Relaxed surfaces of BaCa2O3 (P-3m1)

Miller indices refer to the conventional cell with roughly a = 3.5 Å, c = 8.8 Å. A slab's termination, or an adsorbate's site, needn't be the most stable one. Unless it was free, the lattice is the bulk crystal's, which may come from another functional.

A (10-12) slab with H2O added as an adsorbate (6 Ba, 12 Ca, 2 H and 19 O atoms), relaxed in r2SCAN with the first 12 atoms held:
39
Lattice="7.0925 0 0 0 10.7639 0 0 0 21.1327" pbc="T T F"
Ba 3.538 7.348 6.533
Ba 7.085 7.349 6.533
O 1.765 5.254 6.754
O 5.31 5.254 6.754
Ca 3.54 3.547 6.941
Ca 7.086 3.547 6.941
O 1.77 9.296 6.894
O 5.317 9.296 6.894
Ca 3.541 0.199 7.014
Ca 7.087 0.198 7.014
O 1.772 1.886 7.017
O 5.317 1.886 7.017
O 0 0.125 9.315
O 3.546 0.126 9.314
Ba 1.763 5.503 9.336
Ba 5.332 5.503 9.337
O 0.003 7.539 9.263
O 3.551 7.521 9.267
Ca 1.777 9.155 9.253
Ca 5.315 9.156 9.253
Ca 1.78 1.854 9.363
Ca 5.314 1.854 9.362
O 3.544 3.486 9.376
O 7.09 3.467 9.371
Ca 0.004 0.041 11.611
Ca 3.55 0.047 11.621
O 1.775 9.138 11.602
O 5.324 9.139 11.603
O 1.775 1.701 11.738
O 5.323 1.701 11.737
Ca 3.558 7.471 11.708
Ca 0.002 7.571 11.72
O 1.854 5.747 11.903
O 5.283 5.753 11.908
Ba 0.008 3.525 12.121
Ba 3.557 3.665 12.138
H 0.871 5.901 13.153
H 6.324 5.895 13.178
O 0.053 6.049 13.755

A (10-12) slab with H2O added as an adsorbate (6 Ba, 12 Ca, 2 H and 19 O atoms), relaxed in r2SCAN with the first 12 atoms held:
39
Lattice="7.0925 0 0 0 10.7639 0 0 0 21.1327" pbc="T T F"
Ba 3.538 7.348 6.533
Ba 7.085 7.349 6.533
O 1.765 5.254 6.754
O 5.31 5.254 6.754
Ca 3.54 3.547 6.941
Ca 7.086 3.547 6.941
O 1.77 9.296 6.894
O 5.317 9.296 6.894
Ca 3.541 0.199 7.014
Ca 7.087 0.198 7.014
O 1.772 1.886 7.017
O 5.317 1.886 7.017
O 3.538 0.128 9.318
O 7.086 0.125 9.321
Ba 1.773 5.493 9.309
Ba 5.324 5.516 9.335
O 0.002 7.534 9.268
O 3.543 7.531 9.28
Ca 1.767 9.162 9.255
Ca 5.317 9.156 9.273
Ca 1.768 1.857 9.368
Ca 5.312 1.864 9.372
O 3.538 3.485 9.368
O 7.084 3.483 9.37
Ca 3.532 0.066 11.626
Ca 7.086 0.065 11.626
O 1.772 9.126 11.61
O 5.29 9.179 11.625
O 1.753 1.707 11.735
O 5.31 1.735 11.74
Ca 0.11 7.471 11.745
Ca 3.479 7.473 11.708
O 5.281 5.672 11.913
O 1.767 5.786 11.864
Ba 7.09 3.642 12.126
Ba 3.526 3.653 12.131
H 5.383 8.318 13.047
H 5.385 6.701 13.123
O 5.517 7.547 13.683

A (10-12) slab with H2O added as an adsorbate (6 Ba, 12 Ca, 2 H and 19 O atoms), relaxed in r2SCAN with the first 12 atoms held:
39
Lattice="7.0925 0 0 0 10.7639 0 0 0 21.1327" pbc="T T F"
Ba 3.538 7.348 6.533
Ba 7.085 7.349 6.533
O 1.765 5.254 6.754
O 5.31 5.254 6.754
Ca 3.54 3.547 6.941
Ca 7.086 3.547 6.941
O 1.77 9.296 6.894
O 5.317 9.296 6.894
Ca 3.541 0.199 7.014
Ca 7.087 0.198 7.014
O 1.772 1.886 7.017
O 5.317 1.886 7.017
Ca 5.313 9.17 9.237
O 3.551 0.122 9.31
O 7.076 0.12 9.309
O 0.005 3.488 9.337
O 3.525 3.488 9.333
Ba 1.767 5.474 9.325
O 0.002 7.523 9.278
O 3.536 7.524 9.278
Ca 1.766 9.158 9.258
Ca 1.769 1.868 9.36
Ca 5.313 1.864 9.368
Ba 5.314 5.462 9.352
Ca 0.008 0.058 11.609
Ca 3.527 0.062 11.609
O 1.765 9.153 11.605
O 5.312 9.156 11.598
O 1.764 1.704 11.689
Ca 3.614 7.548 11.672
Ca 7.011 7.547 11.674
O 5.311 1.686 11.771
O 5.31 5.849 11.877
O 1.763 5.952 11.965
Ba 3.561 3.562 12.25
Ba 7.075 3.556 12.255
H 1.768 5.622 12.892
O 1.776 4.23 14.057
H 1.78 4.388 15.001

A (10-12) slab (6 Ba, 12 Ca and 18 O atoms), relaxed in r2SCAN with the first 12 atoms held:
36
Lattice="7.0925 0 0 0 10.7639 0 0 0 21.1327" pbc="T T F"
Ba 3.538 7.348 6.533
Ba 7.085 7.349 6.533
O 1.765 5.254 6.754
O 5.31 5.254 6.754
Ca 3.54 3.547 6.941
Ca 7.086 3.547 6.941
O 1.77 9.296 6.894
O 5.317 9.296 6.894
Ca 3.541 0.199 7.014
Ca 7.087 0.198 7.014
O 1.772 1.886 7.017
O 5.317 1.886 7.017
O 3.542 0.125 9.321
O 7.088 0.125 9.321
Ba 1.767 5.504 9.32
Ba 5.314 5.504 9.319
O 3.543 7.531 9.266
O 7.088 7.531 9.266
Ca 1.768 9.157 9.264
Ca 5.314 9.156 9.265
Ca 1.769 1.855 9.374
Ca 5.315 1.855 9.374
O 3.539 3.481 9.373
O 7.085 3.481 9.372
Ca 3.544 0.047 11.625
Ca 7.089 0.047 11.625
O 1.767 9.135 11.623
O 5.313 9.133 11.624
O 1.765 1.723 11.747
O 5.312 1.725 11.748
Ca 3.542 7.464 11.697
Ca 7.089 7.464 11.697
O 1.77 5.769 11.882
O 5.316 5.766 11.884
Ba 3.542 3.662 12.107
Ba 7.089 3.661 12.107
